Relaxed surfaces of Ca2Pd3Ga (R-3m)

Miller indices refer to the conventional cell with roughly a = 5.6 Å, c = 12.3 Å. A slab's termination, or an adsorbate's site, needn't be the most stable one. Unless it was free, the lattice is the bulk crystal's, which may come from another functional.

A (01-12) slab (12 Ca, 6 Ga and 18 Pd atoms), relaxed in RPBE:
36
Lattice="5.3436 0 0 0 11.5004 0 0 0 26.7264" pbc="T T F"
Pd 2.529 0.006 7.691
Ga 5.304 0.007 7.698
Ca 1.612 2.813 8.339
Ca 1.619 8.7 8.345
Pd 4.242 1.492 9.484
Pd 4.253 10.024 9.491
Pd 4.182 4.369 9.59
Pd 4.196 7.14 9.582
Ca 1.71 0.004 10.441
Ca 1.648 5.754 10.393
Pd 0.451 2.86 11.368
Ga 3.069 2.885 11.418
Pd 0.474 8.643 11.365
Ga 3.098 8.61 11.422
Ca 4.522 0 12.418
Ca 4.481 5.753 12.409
Pd 1.969 1.438 13.363
Pd 1.947 4.315 13.352
Pd 1.969 7.188 13.363
Pd 1.991 10.061 13.374
Ca 4.76 2.875 14.308
Ca 4.8 8.623 14.317
Ga 0.84 5.765 15.305
Ga 0.869 11.49 15.308
Pd 3.487 0.015 15.359
Pd 3.464 5.732 15.361
Ca 2.228 2.871 16.286
Ca 2.29 8.622 16.334
Pd 5.086 7.236 17.144
Pd 5.099 10.006 17.137
Pd 5.039 1.383 17.243
Pd 5.029 4.352 17.235
Ca 2.326 0.062 18.387
Ca 2.319 5.676 18.381
Pd 1.409 2.869 19.035
Ga 3.978 2.868 19.029

A (01-12) slab with O added as an adsorbate (24 Ca, 12 Ga, 1 O and 36 Pd atoms), relaxed in RPBE with the first 40 atoms held:
73
Lattice="10.6872 0 0 0 11.5004 0 0 0 26.7264" pbc="T T F"
Pd 2.529 0.006 6.441
Ga 5.304 0.007 6.448
Pd 7.872 0.006 6.441
Ga 10.647 0.007 6.448
Ca 1.612 2.813 7.089
Ca 6.956 2.813 7.089
Ca 1.619 8.7 7.095
Ca 6.963 8.7 7.095
Pd 4.242 1.492 8.234
Pd 9.586 1.492 8.234
Pd 4.253 10.024 8.241
Pd 9.596 10.024 8.241
Pd 4.182 4.369 8.34
Pd 9.526 4.369 8.34
Pd 4.196 7.14 8.332
Pd 9.539 7.14 8.332
Ca 1.648 5.754 9.143
Ca 6.991 5.754 9.143
Ca 1.71 0.004 9.191
Ca 7.054 0.004 9.191
Pd 0.451 2.86 10.118
Pd 5.795 2.86 10.118
Pd 0.474 8.643 10.115
Pd 5.817 8.643 10.115
Ga 3.069 2.885 10.168
Ga 8.413 2.885 10.168
Ga 3.098 8.61 10.172
Ga 8.442 8.61 10.172
Ca 4.522 0 11.168
Ca 9.866 0 11.168
Ca 4.481 5.753 11.159
Ca 9.825 5.753 11.159
Pd 1.969 1.438 12.113
Pd 7.313 1.438 12.113
Pd 1.947 4.315 12.102
Pd 7.29 4.315 12.102
Pd 1.969 7.188 12.113
Pd 7.313 7.188 12.113
Pd 1.991 10.061 12.124
Pd 7.335 10.061 12.124
Ca 4.789 8.622 13.046
Ca 10.155 8.623 13.027
Ca 4.71 2.874 13.088
Ca 10.139 2.874 13.093
Ga 6.196 0.019 14.047
Ga 6.165 5.729 14.044
Ga 0.896 0.006 14.083
Pd 3.501 0.001 14.122
Pd 8.831 0.066 14.087
Ga 0.866 5.746 14.082
Pd 3.477 5.742 14.128
Pd 8.807 5.682 14.088
Ca 7.569 2.867 15.041
Ca 7.654 8.618 14.996
Ca 2.273 8.62 15.062
Ca 2.238 2.869 15.222
Pd 5.201 7.228 15.85
Pd 10.289 7.237 15.821
Pd 5.217 10.009 15.841
Pd 10.303 9.996 15.809
Pd 10.404 1.345 16.043
Pd 5.029 1.372 16.037
Pd 5.014 4.351 16.03
Pd 10.391 4.378 16.032
Ca 7.689 0.045 17.114
Ca 7.676 5.684 17.107
O 2.412 8.613 17.253
Ca 2.36 6.39 17.352
Ca 2.373 10.84 17.358
Ga 3.953 2.855 17.84
Pd 6.774 2.863 17.794
Ga 9.338 2.863 17.791
Pd 1.392 2.863 17.869

A (01-12) slab with O added as an adsorbate (24 Ca, 12 Ga, 1 O and 36 Pd atoms), relaxed in RPBE with the first 40 atoms held:
73
Lattice="10.6872 0 0 0 11.5004 0 0 0 26.7264" pbc="T T F"
Pd 2.529 0.006 6.441
Ga 5.304 0.007 6.448
Pd 7.872 0.006 6.441
Ga 10.647 0.007 6.448
Ca 1.612 2.813 7.089
Ca 6.956 2.813 7.089
Ca 1.619 8.7 7.095
Ca 6.963 8.7 7.095
Pd 4.242 1.492 8.234
Pd 9.586 1.492 8.234
Pd 4.253 10.024 8.241
Pd 9.596 10.024 8.241
Pd 4.182 4.369 8.34
Pd 9.526 4.369 8.34
Pd 4.196 7.14 8.332
Pd 9.539 7.14 8.332
Ca 1.648 5.754 9.143
Ca 6.991 5.754 9.143
Ca 1.71 0.004 9.191
Ca 7.054 0.004 9.191
Pd 0.451 2.86 10.118
Pd 5.795 2.86 10.118
Pd 0.474 8.643 10.115
Pd 5.817 8.643 10.115
Ga 3.069 2.885 10.168
Ga 8.413 2.885 10.168
Ga 3.098 8.61 10.172
Ga 8.442 8.61 10.172
Ca 4.522 0 11.168
Ca 9.866 0 11.168
Ca 4.481 5.753 11.159
Ca 9.825 5.753 11.159
Pd 1.969 1.438 12.113
Pd 7.313 1.438 12.113
Pd 1.947 4.315 12.102
Pd 7.29 4.315 12.102
Pd 1.969 7.188 12.113
Pd 7.313 7.188 12.113
Pd 1.991 10.061 12.124
Pd 7.335 10.061 12.124
Ca 4.774 2.909 13.047
Ca 10.095 2.892 13.058
Ca 4.859 8.6 13.089
Ca 10.09 8.602 13.106
Pd 3.492 0.012 14.047
Pd 8.898 0.013 14.043
Ga 6.215 11.493 14.025
Pd 3.48 5.74 14.123
Pd 8.788 5.74 14.109
Ga 0.862 5.755 14.073
Ga 6.174 5.754 14.11
Ga 0.892 11.497 14.055
Ca 7.62 2.71 15.114
Ca 2.223 2.85 15.055
Ca 2.302 8.642 15.085
Ca 7.684 8.915 15.38
Pd 5.008 1.54 15.759
Pd 5.016 10.028 15.828
Pd 10.436 7.229 15.888
Pd 5.115 7.269 15.923
Pd 10.543 10.015 15.854
Pd 10.429 1.396 15.955
Pd 5.033 4.337 16.036
Pd 10.335 4.335 15.967
Ca 2.412 5.662 17.128
Ca 7.714 5.715 17.064
Ca 2.363 0.055 17.412
Ga 9.315 2.808 17.799
Pd 1.337 2.986 17.792
Pd 6.777 3.017 17.808
Ga 3.935 2.707 17.927
Ca 5.984 0.179 18.135
O 4.011 0.858 18.621

A (01-12) slab with OH added as an adsorbate (24 Ca, 12 Ga, 1 H, 1 O and 36 Pd atoms), relaxed in RPBE with the first 40 atoms held:
74
Lattice="10.6872 0 0 0 11.5004 0 0 0 26.7264" pbc="T T F"
Pd 2.529 0.006 6.441
Ga 5.304 0.007 6.448
Pd 7.872 0.006 6.441
Ga 10.647 0.007 6.448
Ca 1.612 2.813 7.089
Ca 6.956 2.813 7.089
Ca 1.619 8.7 7.095
Ca 6.963 8.7 7.095
Pd 4.242 1.492 8.234
Pd 9.586 1.492 8.234
Pd 4.253 10.024 8.241
Pd 9.596 10.024 8.241
Pd 4.182 4.369 8.34
Pd 9.526 4.369 8.34
Pd 4.196 7.14 8.332
Pd 9.539 7.14 8.332
Ca 1.648 5.754 9.143
Ca 6.991 5.754 9.143
Ca 1.71 0.004 9.191
Ca 7.054 0.004 9.191
Pd 0.451 2.86 10.118
Pd 5.795 2.86 10.118
Pd 0.474 8.643 10.115
Pd 5.817 8.643 10.115
Ga 3.069 2.885 10.168
Ga 8.413 2.885 10.168
Ga 3.098 8.61 10.172
Ga 8.442 8.61 10.172
Ca 4.522 0 11.168
Ca 9.866 0 11.168
Ca 4.481 5.753 11.159
Ca 9.825 5.753 11.159
Pd 1.969 1.438 12.113
Pd 7.313 1.438 12.113
Pd 1.947 4.315 12.102
Pd 7.29 4.315 12.102
Pd 1.969 7.188 12.113
Pd 7.313 7.188 12.113
Pd 1.991 10.061 12.124
Pd 7.335 10.061 12.124
Ca 4.779 2.875 13.063
Ca 10.092 2.881 13.062
Ca 4.87 8.618 13.079
Ca 10.06 8.616 13.102
Ga 0.864 0.014 14.03
Ga 0.836 5.747 14.034
Pd 8.842 0.006 14.128
Pd 3.494 0.072 14.072
Pd 3.47 5.689 14.09
Pd 8.81 5.741 14.139
Ga 6.216 5.772 14.079
Ga 6.234 11.48 14.083
Ca 2.24 2.87 15.038
Ca 2.307 8.612 14.99
Ca 7.587 2.826 15.08
Ca 7.651 8.707 15.417
Pd 4.907 9.981 15.823
Pd 10.577 10.016 15.847
Pd 5.01 7.206 15.874
Pd 10.518 7.224 15.871
Pd 5.059 1.364 16.008
Pd 10.408 1.38 16.005
Pd 5.055 4.341 15.989
Pd 10.386 4.356 15.998
Ca 2.364 0.033 17.118
Ca 2.359 5.696 17.119
Ca 7.671 5.665 17.173
Ca 7.767 0.006 17.348
O 7.536 9.292 17.631
Pd 1.443 2.871 17.787
Ga 4.005 2.862 17.787
Pd 6.772 2.894 17.82
Ga 9.354 2.877 17.794
H 6.616 9.03 17.843

A (01-12) slab with OH added as an adsorbate (24 Ca, 12 Ga, 1 H, 1 O and 36 Pd atoms), relaxed in RPBE with the first 40 atoms held:
74
Lattice="10.6872 0 0 0 11.5004 0 0 0 26.7264" pbc="T T F"
Pd 2.529 0.006 6.441
Ga 5.304 0.007 6.448
Pd 7.872 0.006 6.441
Ga 10.647 0.007 6.448
Ca 1.612 2.813 7.089
Ca 6.956 2.813 7.089
Ca 1.619 8.7 7.095
Ca 6.963 8.7 7.095
Pd 4.242 1.492 8.234
Pd 9.586 1.492 8.234
Pd 4.253 10.024 8.241
Pd 9.596 10.024 8.241
Pd 4.182 4.369 8.34
Pd 9.526 4.369 8.34
Pd 4.196 7.14 8.332
Pd 9.539 7.14 8.332
Ca 1.648 5.754 9.143
Ca 6.991 5.754 9.143
Ca 1.71 0.004 9.191
Ca 7.054 0.004 9.191
Pd 0.451 2.86 10.118
Pd 5.795 2.86 10.118
Pd 0.474 8.643 10.115
Pd 5.817 8.643 10.115
Ga 3.069 2.885 10.168
Ga 8.413 2.885 10.168
Ga 3.098 8.61 10.172
Ga 8.442 8.61 10.172
Ca 4.522 0 11.168
Ca 9.866 0 11.168
Ca 4.481 5.753 11.159
Ca 9.825 5.753 11.159
Pd 1.969 1.438 12.113
Pd 7.313 1.438 12.113
Pd 1.947 4.315 12.102
Pd 7.29 4.315 12.102
Pd 1.969 7.188 12.113
Pd 7.313 7.188 12.113
Pd 1.991 10.061 12.124
Pd 7.335 10.061 12.124
Ca 4.743 2.868 13.063
Ca 10.118 2.872 13.064
Ca 4.717 8.627 13.104
Ca 10.219 8.629 13.079
Ga 6.21 0.007 14.039
Ga 6.18 5.737 14.026
Pd 3.489 0 14.138
Pd 8.833 0.053 14.091
Pd 3.48 5.739 14.122
Pd 8.815 5.68 14.075
Ga 0.866 5.772 14.08
Ga 0.901 11.486 14.08
Ca 7.572 2.866 15.039
Ca 7.652 8.626 14.99
Ca 2.233 2.916 15.082
Ca 2.309 8.542 15.431
Pd 10.283 7.247 15.836
Pd 5.237 7.218 15.851
Pd 5.194 10.022 15.872
Pd 10.377 10.021 15.854
Pd 5.037 1.378 16.013
Pd 10.394 1.385 15.998
Pd 5.035 4.35 15.99
Pd 10.373 4.363 15.999
Ca 7.695 0.04 17.127
Ca 7.684 5.696 17.11
Ca 2.303 0.076 17.186
Ca 2.267 5.744 17.349
O 2.657 7.941 17.618
Pd 1.404 2.84 17.825
Ga 3.983 2.874 17.789
Pd 6.77 2.866 17.788
Ga 9.333 2.869 17.788
H 3.582 8.162 17.844

A (01-12) slab (24 Ca, 12 Ga and 36 Pd atoms), relaxed in RPBE with the first 40 atoms held:
72
Lattice="10.6872 0 0 0 11.5004 0 0 0 26.7264" pbc="T T F"
Pd 2.529 0.006 6.441
Ga 5.304 0.007 6.448
Pd 7.872 0.006 6.441
Ga 10.647 0.007 6.448
Ca 1.612 2.813 7.089
Ca 6.956 2.813 7.089
Ca 1.619 8.7 7.095
Ca 6.963 8.7 7.095
Pd 4.242 1.492 8.234
Pd 9.586 1.492 8.234
Pd 4.253 10.024 8.241
Pd 9.596 10.024 8.241
Pd 4.182 4.369 8.34
Pd 9.526 4.369 8.34
Pd 4.196 7.14 8.332
Pd 9.539 7.14 8.332
Ca 1.648 5.754 9.143
Ca 6.991 5.754 9.143
Ca 1.71 0.004 9.191
Ca 7.054 0.004 9.191
Pd 0.451 2.86 10.118
Pd 5.795 2.86 10.118
Pd 0.474 8.643 10.115
Pd 5.817 8.643 10.115
Ga 3.069 2.885 10.168
Ga 8.413 2.885 10.168
Ga 3.098 8.61 10.172
Ga 8.442 8.61 10.172
Ca 4.522 0 11.168
Ca 9.866 0 11.168
Ca 4.481 5.753 11.159
Ca 9.825 5.753 11.159
Pd 1.969 1.438 12.113
Pd 7.313 1.438 12.113
Pd 1.947 4.315 12.102
Pd 7.29 4.315 12.102
Pd 1.969 7.188 12.113
Pd 7.313 7.188 12.113
Pd 1.991 10.061 12.124
Pd 7.335 10.061 12.124
Ca 4.762 2.875 13.056
Ca 10.106 2.875 13.056
Ca 4.803 8.624 13.068
Ca 10.148 8.624 13.067
Pd 3.494 0.019 14.108
Pd 8.837 0.019 14.108
Pd 3.469 5.73 14.111
Pd 8.813 5.729 14.111
Ga 0.843 5.766 14.054
Ga 6.187 5.766 14.054
Ga 0.875 11.493 14.057
Ga 6.219 11.493 14.056
Ca 2.233 2.873 15.034
Ca 7.576 2.872 15.034
Ca 2.297 8.623 15.081
Ca 7.641 8.623 15.079
Pd 5.094 7.239 15.89
Pd 10.435 7.239 15.89
Pd 5.111 10.006 15.882
Pd 10.453 10.006 15.883
Pd 5.049 1.384 15.994
Pd 10.393 1.384 15.995
Pd 5.038 4.352 15.985
Pd 10.381 4.353 15.986
Ca 2.338 0.061 17.134
Ca 7.682 0.059 17.133
Ca 2.326 5.683 17.129
Ca 7.67 5.684 17.128
Pd 1.424 2.873 17.786
Ga 3.989 2.87 17.778
Pd 6.765 2.872 17.786
Ga 9.332 2.87 17.778

A (20-25) slab with O added as an adsorbate (20 Ca, 10 Ga, 1 O and 30 Pd atoms), relaxed in RPBE with the first 33 atoms held:
61
Lattice="11.5004 0 0 -2.8751 11.7905 0 0 0 23.8625" pbc="T T F"
Ga 0 0.301 6.379
Ca -0.001 4.908 6.592
Ca 5.753 4.93 6.61
Pd 1.492 2.161 7.306
Pd 10.004 2.154 7.317
Pd 0.023 8.093 7.301
Pd 5.726 8.087 7.26
Pd 4.339 2.204 7.406
Pd 7.169 2.201 7.416
Ca 0.127 11.115 7.407
Ca 5.628 11.106 7.423
Ca 8.621 8.874 7.935
Ca 2.879 8.742 8.039
Ga 2.879 4.19 8.068
Ga 8.625 4.192 8.071
Pd 0.004 0.21 8.91
Pd 5.749 0.246 8.868
Pd -1.425 6.205 8.925
Pd 1.409 6.182 8.948
Pd 4.337 6.186 8.948
Pd 7.179 6.207 8.919
Ca -0.007 3.24 9.599
Ca 5.761 3.302 9.66
Ga -0.009 8.36 9.797
Ga 5.757 8.362 9.755
Ca 2.884 1.357 10.026
Ca 8.619 1.329 10.071
Pd 2.875 4.461 10.681
Pd 8.625 4.461 10.681
Pd 4.303 10.344 10.66
Pd -1.428 10.369 10.702
Pd 1.438 10.356 10.681
Pd 7.188 10.356 10.681
Ca 8.608 7.731 11.449
Ca 2.894 7.713 11.497
Ga 5.726 0.532 11.618
Ga 0.032 0.535 11.654
Ca -0.007 5.604 11.67
Ca 5.754 5.687 11.759
Pd 0.001 8.468 12.344
Pd 7.194 2.723 12.399
Pd 10.048 2.722 12.399
Pd 1.366 2.777 12.402
Pd 4.387 2.776 12.408
Pd 5.751 8.64 12.419
Ga 2.888 4.698 13.314
Ga 8.604 4.738 13.26
Ca 5.746 11.626 13.377
Pd 1.406 6.641 13.983
Pd -1.415 6.656 13.977
Pd -0.138 0.995 14.134
Pd 5.876 0.991 14.103
Pd 4.252 6.735 14.089
Pd 7.254 6.76 14.081
Ca 2.872 0.899 14.234
Ca -1.89 9.804 14.36
Ca 1.879 9.791 14.377
Ca -0.06 4.024 14.771
Ca 5.797 4.086 14.795
O -0.003 10.65 14.911
Ga 5.733 8.629 14.951

A (20-25) slab with O added as an adsorbate (20 Ca, 10 Ga, 1 O and 30 Pd atoms), relaxed in RPBE with the first 33 atoms held:
61
Lattice="11.5004 0 0 -2.8751 11.7905 0 0 0 23.8625" pbc="T T F"
Ga 0 0.301 6.379
Ca -0.001 4.908 6.592
Ca 5.753 4.93 6.61
Pd 1.492 2.161 7.306
Pd 10.004 2.154 7.317
Pd 0.023 8.093 7.301
Pd 5.726 8.087 7.26
Pd 4.339 2.204 7.406
Pd 7.169 2.201 7.416
Ca 0.127 11.115 7.407
Ca 5.628 11.106 7.423
Ca 8.621 8.874 7.935
Ca 2.879 8.742 8.039
Ga 2.879 4.19 8.068
Ga 8.625 4.192 8.071
Pd 0.004 0.21 8.91
Pd 5.749 0.246 8.868
Pd -1.425 6.205 8.925
Pd 1.409 6.182 8.948
Pd 4.337 6.186 8.948
Pd 7.179 6.207 8.919
Ca -0.007 3.24 9.599
Ca 5.761 3.302 9.66
Ga -0.009 8.36 9.797
Ga 5.757 8.362 9.755
Ca 2.884 1.357 10.026
Ca 8.619 1.329 10.071
Pd 2.875 4.461 10.681
Pd 8.625 4.461 10.681
Pd 4.303 10.344 10.66
Pd -1.428 10.369 10.702
Pd 1.438 10.356 10.681
Pd 7.188 10.356 10.681
Ca 8.627 7.568 11.287
Ga 5.766 0.575 11.537
Ca 2.866 7.728 11.495
Ga 0.008 0.548 11.612
Ca 0.005 5.605 11.69
Ca 5.729 5.683 11.768
Pd 1.419 2.713 12.422
Pd 7.206 2.691 12.436
Pd 10.08 2.699 12.435
Pd 4.377 2.759 12.36
Pd 5.783 8.688 12.446
Pd -0.042 8.588 12.45
Ga 2.879 4.69 13.292
Ga 8.619 4.708 13.282
Ca 5.67 11.779 13.409
Ca 2.96 0.111 13.529
Ca 8.698 9.599 13.898
Pd 5.795 0.912 14.027
Pd 1.374 6.625 13.983
Pd -1.434 6.681 13.958
Pd -0.035 0.814 14.092
Pd 4.239 6.702 14.097
Pd 7.237 6.74 14.052
Ca 2.472 9.429 14.686
Ca -0.022 3.955 14.752
Ca 5.781 3.953 14.768
O 1.602 11.303 14.94
Ga 5.711 8.582 14.969

A (20-25) slab with OH added as an adsorbate (20 Ca, 10 Ga, 1 H, 1 O and 30 Pd atoms), relaxed in RPBE with the first 33 atoms held:
62
Lattice="11.5004 0 0 -2.8751 11.7905 0 0 0 23.8625" pbc="T T F"
Ga 0 0.301 6.379
Ca -0.001 4.908 6.592
Ca 5.753 4.93 6.61
Pd 1.492 2.161 7.306
Pd 10.004 2.154 7.317
Pd 0.023 8.093 7.301
Pd 5.726 8.087 7.26
Pd 4.339 2.204 7.406
Pd 7.169 2.201 7.416
Ca 0.127 11.115 7.407
Ca 5.628 11.106 7.423
Ca 8.621 8.874 7.935
Ca 2.879 8.742 8.039
Ga 2.879 4.19 8.068
Ga 8.625 4.192 8.071
Pd 0.004 0.21 8.91
Pd 5.749 0.246 8.868
Pd -1.425 6.205 8.925
Pd 1.409 6.182 8.948
Pd 4.337 6.186 8.948
Pd 7.179 6.207 8.919
Ca -0.007 3.24 9.599
Ca 5.761 3.302 9.66
Ga -0.009 8.36 9.797
Ga 5.757 8.362 9.755
Ca 2.884 1.357 10.026
Ca 8.619 1.329 10.071
Pd 2.875 4.461 10.681
Pd 8.625 4.461 10.681
Pd 4.303 10.344 10.66
Pd -1.428 10.369 10.702
Pd 1.438 10.356 10.681
Pd 7.188 10.356 10.681
Ca 8.615 7.714 11.428
Ca 2.887 7.699 11.475
Ga 0.003 0.536 11.623
Ga 5.75 0.536 11.578
Ca -0.012 5.601 11.672
Ca 5.758 5.685 11.769
Pd 1.395 2.734 12.402
Pd 4.363 2.733 12.409
Pd 7.18 2.693 12.424
Pd 10.06 2.692 12.422
Pd 0.001 8.535 12.405
Pd 5.752 8.642 12.425
Ga 2.895 4.692 13.297
Ga 8.601 4.702 13.282
Ca 2.874 0.286 13.439
Ca 5.749 11.624 13.389
Pd -1.403 6.627 13.972
Pd 1.395 6.619 13.979
Pd -0.054 0.834 14.104
Pd 5.798 0.827 14.063
Pd 4.239 6.742 14.095
Pd 7.267 6.756 14.085
Ca -2.14 9.54 14.471
Ca 2.115 9.52 14.505
Ca -0.02 3.923 14.749
Ca 5.764 3.997 14.77
Ga 5.743 8.604 14.966
O -0.008 10.419 15.182
H -0.022 10.901 16.027

A (20-25) slab with OH added as an adsorbate (20 Ca, 10 Ga, 1 H, 1 O and 30 Pd atoms), relaxed in RPBE with the first 33 atoms held:
62
Lattice="11.5004 0 0 -2.8751 11.7905 0 0 0 23.8625" pbc="T T F"
Ga 0 0.301 6.379
Ca -0.001 4.908 6.592
Ca 5.753 4.93 6.61
Pd 1.492 2.161 7.306
Pd 10.004 2.154 7.317
Pd 0.023 8.093 7.301
Pd 5.726 8.087 7.26
Pd 4.339 2.204 7.406
Pd 7.169 2.201 7.416
Ca 0.127 11.115 7.407
Ca 5.628 11.106 7.423
Ca 8.621 8.874 7.935
Ca 2.879 8.742 8.039
Ga 2.879 4.19 8.068
Ga 8.625 4.192 8.071
Pd 0.004 0.21 8.91
Pd 5.749 0.246 8.868
Pd -1.425 6.205 8.925
Pd 1.409 6.182 8.948
Pd 4.337 6.186 8.948
Pd 7.179 6.207 8.919
Ca -0.007 3.24 9.599
Ca 5.761 3.302 9.66
Ga -0.009 8.36 9.797
Ga 5.757 8.362 9.755
Ca 2.884 1.357 10.026
Ca 8.619 1.329 10.071
Pd 2.875 4.461 10.681
Pd 8.625 4.461 10.681
Pd 4.303 10.344 10.66
Pd -1.428 10.369 10.702
Pd 1.438 10.356 10.681
Pd 7.188 10.356 10.681
Ca 8.63 7.583 11.284
Ca 2.87 7.618 11.376
Ga 0.01 0.554 11.609
Ga 5.756 0.562 11.553
Ca -0.003 5.609 11.689
Ca 5.753 5.689 11.758
Pd 1.424 2.73 12.42
Pd 7.199 2.707 12.438
Pd 10.087 2.715 12.434
Pd 4.366 2.76 12.387
Pd -0.014 8.61 12.444
Pd 5.756 8.703 12.447
Ga 2.884 4.718 13.295
Ga 8.627 4.727 13.282
Ca 8.623 0.022 13.401
Ca 2.92 0.191 13.457
Pd -1.42 6.701 13.944
Ca 8.739 9.608 13.906
Pd 1.399 6.676 13.958
Pd 7.248 6.772 14.045
Pd 0.013 0.834 14.096
Pd 5.835 0.975 14.07
Pd 4.249 6.753 14.064
Ca 2.599 9.542 14.181
Ca -0.006 3.982 14.748
Ca 5.784 4.051 14.772
Ga 5.731 8.623 14.972
O 1.355 11.132 15.155
H 1.241 11.342 16.094

A (20-25) slab (20 Ca, 10 Ga and 30 Pd atoms), relaxed in RPBE with the first 33 atoms held:
60
Lattice="11.5004 0 0 -2.8751 11.7905 0 0 0 23.8625" pbc="T T F"
Ga 0 0.301 6.379
Ca -0.001 4.908 6.592
Ca 5.753 4.93 6.61
Pd 1.492 2.161 7.306
Pd 10.004 2.154 7.317
Pd 0.023 8.093 7.301
Pd 5.726 8.087 7.26
Pd 4.339 2.204 7.406
Pd 7.169 2.201 7.416
Ca 0.127 11.115 7.407
Ca 5.628 11.106 7.423
Ca 8.621 8.874 7.935
Ca 2.879 8.742 8.039
Ga 2.879 4.19 8.068
Ga 8.625 4.192 8.071
Pd 0.004 0.21 8.91
Pd 5.749 0.246 8.868
Pd -1.425 6.205 8.925
Pd 1.409 6.182 8.948
Pd 4.337 6.186 8.948
Pd 7.179 6.207 8.919
Ca -0.007 3.24 9.599
Ca 5.761 3.302 9.66
Ga -0.009 8.36 9.797
Ga 5.757 8.362 9.755
Ca 2.884 1.357 10.026
Ca 8.619 1.329 10.071
Pd 2.875 4.461 10.681
Pd 8.625 4.461 10.681
Pd 4.303 10.344 10.66
Pd -1.428 10.369 10.702
Pd 1.438 10.356 10.681
Pd 7.188 10.356 10.681
Ca 2.866 7.565 11.333
Ca 8.632 7.593 11.289
Ga -0.006 0.559 11.609
Ga 5.761 0.562 11.563
Ca -0.011 5.62 11.7
Ca 5.758 5.683 11.763
Pd 1.412 2.737 12.415
Pd 4.343 2.741 12.414
Pd 7.175 2.719 12.439
Pd 10.073 2.715 12.446
Pd 0.001 8.677 12.494
Pd 5.745 8.715 12.456
Ca 2.872 0.18 13.322
Ga 2.871 4.731 13.294
Ga 8.626 4.729 13.293
Ca 8.629 0.051 13.428
Pd -1.418 6.719 13.942
Ca 2.751 9.6 13.945
Ca 8.747 9.609 13.932
Pd 1.411 6.717 13.95
Pd 7.248 6.767 14.043
Pd 0.025 0.833 14.102
Pd 5.726 0.824 14.057
Pd 4.257 6.76 14.052
Ca -0.005 3.999 14.752
Ca 5.754 4.019 14.771
Ga 5.751 8.611 14.987

A (10-11) slab (8 Ca, 4 Ga and 12 Pd atoms), relaxed in RPBE:
24
Lattice="5.7502 0 0 0 9.0085 0 0 0 24.2786" pbc="T T F"
Pd 2.875 5.85 7.678
Ca 0 6.964 8.056
Ca 2.875 2.745 8.169
Pd 1.403 0.441 9.827
Pd 4.348 0.441 9.827
Ga 2.875 7.248 9.781
Ga 0 2.658 9.856
Pd 1.455 4.855 9.877
Pd 4.295 4.855 9.877
Ca 0 7.019 11.522
Ca 2.875 2.496 11.554
Pd 2.875 8.494 12.103
Pd 0 4.017 12.176
Ca 0 1.007 12.724
Ca 2.875 5.492 12.757
Ga 2.875 0.845 14.422
Pd 1.42 7.656 14.401
Pd 4.33 7.656 14.401
Pd 1.473 3.062 14.452
Pd 4.278 3.062 14.452
Ga 0 5.264 14.498
Ca 0 0.757 16.11
Ca 2.875 5.547 16.222
Pd 0 6.662 16.6

A (10-11) slab with O added as an adsorbate (16 Ca, 8 Ga, 1 O and 24 Pd atoms), relaxed in RPBE with the first 26 atoms held:
49
Lattice="5.7502 9.0085 0 -5.7502 9.0085 0 0 0 24.2786" pbc="T T F"
Pd -2.875 5.85 6.428
Pd 2.875 5.85 6.428
Ca 0 6.964 6.806
Ca 0 15.973 6.806
Ca -2.875 11.754 6.919
Ca 2.875 11.754 6.919
Ga -2.875 7.248 8.531
Ga 2.875 7.248 8.531
Ga 0 2.658 8.606
Pd -1.455 4.855 8.627
Pd 1.455 4.855 8.627
Pd -4.348 9.449 8.577
Pd -1.403 9.449 8.577
Pd 1.403 9.449 8.577
Pd 4.348 9.449 8.577
Ga 0 11.667 8.606
Pd -1.455 13.864 8.627
Pd 1.455 13.864 8.627
Ca 0 7.019 10.272
Ca -2.875 11.504 10.304
Ca 2.875 11.504 10.304
Ca 0 16.028 10.272
Pd 0 4.017 10.926
Pd -2.875 8.494 10.853
Pd 2.875 8.494 10.853
Pd 0 13.025 10.926
Ca -2.875 5.511 11.511
Ca 0.034 1.003 11.617
Ca -0.034 10.011 11.617
Ca 2.875 5.448 11.73
Ga 2.875 9.871 12.981
Pd 1.36 7.659 13.086
Pd 4.39 7.659 13.086
Pd 1.473 3.019 13.152
Pd -1.489 3.103 13.213
Pd -4.315 7.672 13.153
Pd -1.435 7.672 13.153
Ga -2.875 9.835 13.248
Pd -1.473 12.028 13.152
Pd 1.489 12.112 13.213
Ga 0.007 5.255 13.271
Ga -0.007 14.264 13.271
Ca -2.875 5.495 14.984
Pd -0.093 6.68 15.336
Pd 0.093 15.689 15.336
Ca 0.948 9.764 15.365
Ca 4.802 9.764 15.365
Ca 2.875 6.92 15.617
O 2.875 9.07 16.074

A (10-11) slab with OH added as an adsorbate (16 Ca, 8 Ga, 1 H, 1 O and 24 Pd atoms), relaxed in RPBE with the first 26 atoms held:
50
Lattice="5.7502 9.0085 0 -5.7502 9.0085 0 0 0 24.2786" pbc="T T F"
Pd -2.875 5.85 6.428
Pd 2.875 5.85 6.428
Ca 0 6.964 6.806
Ca 0 15.973 6.806
Ca -2.875 11.754 6.919
Ca 2.875 11.754 6.919
Ga -2.875 7.248 8.531
Ga 2.875 7.248 8.531
Ga 0 2.658 8.606
Pd -1.455 4.855 8.627
Pd 1.455 4.855 8.627
Pd -4.348 9.449 8.577
Pd -1.403 9.449 8.577
Pd 1.403 9.449 8.577
Pd 4.348 9.449 8.577
Ga 0 11.667 8.606
Pd -1.455 13.864 8.627
Pd 1.455 13.864 8.627
Ca 0 7.019 10.272
Ca -2.875 11.504 10.304
Ca 2.875 11.504 10.304
Ca 0 16.028 10.272
Pd 0 4.017 10.926
Pd -2.875 8.494 10.853
Pd 2.875 8.494 10.853
Pd 0 13.025 10.926
Ca 0.005 1.002 11.454
Ca -2.878 5.498 11.498
Ca -0.005 10.015 11.531
Ca 2.884 5.469 11.768
Pd 1.463 2.96 13.137
Pd -4.331 7.645 13.141
Pd 1.344 7.675 13.115
Pd -1.472 3.053 13.19
Ga 0 5.222 13.238
Pd -1.444 7.647 13.156
Pd 4.354 7.719 13.155
Ga -2.839 9.819 13.186
Ga 2.872 9.859 13.151
Pd -1.444 12.003 13.157
Pd 1.482 12.102 13.203
Ga -0.012 14.272 13.293
Ca 0.049 0.811 14.865
Ca -2.924 5.463 14.972
Ca 0.21 9.758 15.091
Pd -0.16 6.535 15.314
Pd -0.002 15.777 15.364
Ca 2.737 7.191 15.661
O 1.674 8.957 16.63
H 1.878 9.334 17.5
